Relaxed crystal structures

Sc2NbCrC3 (Cmcm), relaxed in r2SCAN+rVV10:
{"group": "Cmcm", "cell": {"a": 8.006, "b": 9.503, "c": 4.625}, "sites": [["Sc", "8g", 0.217, 0.1213, 0.25], ["Nb", "4c", 0, 0.3951, 0.25], ["Cr", "4c", 0, 0.8119, 0.25], ["C", "4c", 0, 0.616, 0.25], ["C", "8g", 0.2198, 0.8722, 0.25]]}

ScCrC2 (P63/mmc), relaxed in r2SCAN+rVV10:
{"group": "P6_3/mmc", "cell": {"a": 3.257, "c": 8.991}, "sites": [["Sc", "2a", 0, 0, 0], ["Cr", "2d", "1/3", "2/3", 0.75], ["C", "4f", "1/3", "2/3", 0.1648]]}

ScCrC2 (P63/mmc), relaxed in LDA:
{"group": "P6_3/mmc", "cell": {"a": 3.192, "c": 8.876}, "sites": [["Sc", "2a", 0, 0, 0], ["Cr", "2d", "1/3", "2/3", 0.75], ["C", "4f", "1/3", "2/3", 0.1649]]}

Nb4C3 (R-3m), relaxed in r2SCAN+rVV10:
{"group": "R-3m", "cell": {"a": 3.147, "c": 30.427}, "sites": [["Nb", "6c", 0, 0, 0.1255], ["Nb", "6c", 0, 0, 0.2897], ["C", "3a", 0, 0, 0], ["C", "6c", 0, 0, 0.4198]]}

ScNb3C4 (P4/mmm), relaxed in r2SCAN+rVV10:
{"group": "P4/mmm", "cell": {"a": 3.186, "c": 8.974}, "sites": [["Sc", "1a", 0, 0, 0], ["Nb", "2h", 0.5, 0.5, 0.2432], ["Nb", "1b", 0, 0, 0.5], ["C", "1c", 0.5, 0.5, 0], ["C", "2g", 0, 0, 0.2535], ["C", "1d", 0.5, 0.5, 0.5]]}

Nb6C7 (P-3m1), relaxed in r2SCAN+rVV10:
{"group": "P-3m1", "cell": {"a": 3.163, "c": 16.897}, "sites": [["C", "2c", 0, 0, 0.0388], ["Nb", "2d", "1/3", "2/3", 0.1222], ["C", "2d", "1/3", "2/3", 0.807], ["Nb", "2c", 0, 0, 0.269], ["C", "2d", "1/3", "2/3", 0.3466], ["Nb", "2d", "1/3", "2/3", 0.5744], ["C", "1b", 0, 0, 0.5]]}

Sc2Nb2C3 (R-3m), relaxed in r2SCAN+rVV10:
{"group": "R-3m", "cell": {"a": 3.228, "c": 31.373}, "sites": [["Sc", "6c", 0, 0, 0.1198], ["Nb", "6c", 0, 0, 0.3723], ["C", "3a", 0, 0, 0], ["C", "6c", 0, 0, 0.2519]]}

Sc6Nb2C5 (R-3m), relaxed in r2SCAN+rVV10:
{"group": "R-3m", "cell": {"a": 3.247, "c": 64.535}, "sites": [["C", "3a", 0, 0, 0], ["Sc", "6c", 0, 0, 0.314], ["Sc", "6c", 0, 0, 0.0658], ["C", "6c", 0, 0, 0.2485], ["Nb", "6c", 0, 0, 0.4381], ["C", "6c", 0, 0, 0.1247], ["Sc", "6c", 0, 0, 0.1896]]}

Sc2NbC2 (P3m1), relaxed in r2SCAN+rVV10:
{"group": "P3m1", "cell": {"a": 3.245, "c": 23.948}, "sites": [["C", "1a", 0, 0, 0], ["Sc", "1b", "1/3", "2/3", 0.0521], ["Sc", "1a", 0, 0, 0.1773], ["C", "1b", "1/3", "2/3", 0.2286], ["Nb", "1c", "2/3", "1/3", 0.2824], ["C", "1a", 0, 0, 0.3362], ["Sc", "1b", "1/3", "2/3", 0.3874], ["Sc", "1a", 0, 0, 0.5103], ["C", "1b", "1/3", "2/3", 0.5606], ["Nb", "1c", "2/3", "1/3", 0.616], ["C", "1a", 0, 0, 0.6669], ["Nb", "1b", "1/3", "2/3", 0.7178], ["C", "1c", "2/3", "1/3", 0.7732], ["Sc", "1a", 0, 0, 0.8235], ["Sc", "1c", "2/3", "1/3", 0.948]]}

Sc6Nb2C5 (R-3m), relaxed in LDA:
{"group": "R-3m", "cell": {"a": 3.197, "c": 63.736}, "sites": [["C", "3a", 0, 0, 0], ["Sc", "6c", 0, 0, 0.3141], ["Sc", "6c", 0, 0, 0.0659], ["C", "6c", 0, 0, 0.2486], ["Nb", "6c", 0, 0, 0.4381], ["C", "6c", 0, 0, 0.1249], ["Sc", "6c", 0, 0, 0.1896]]}
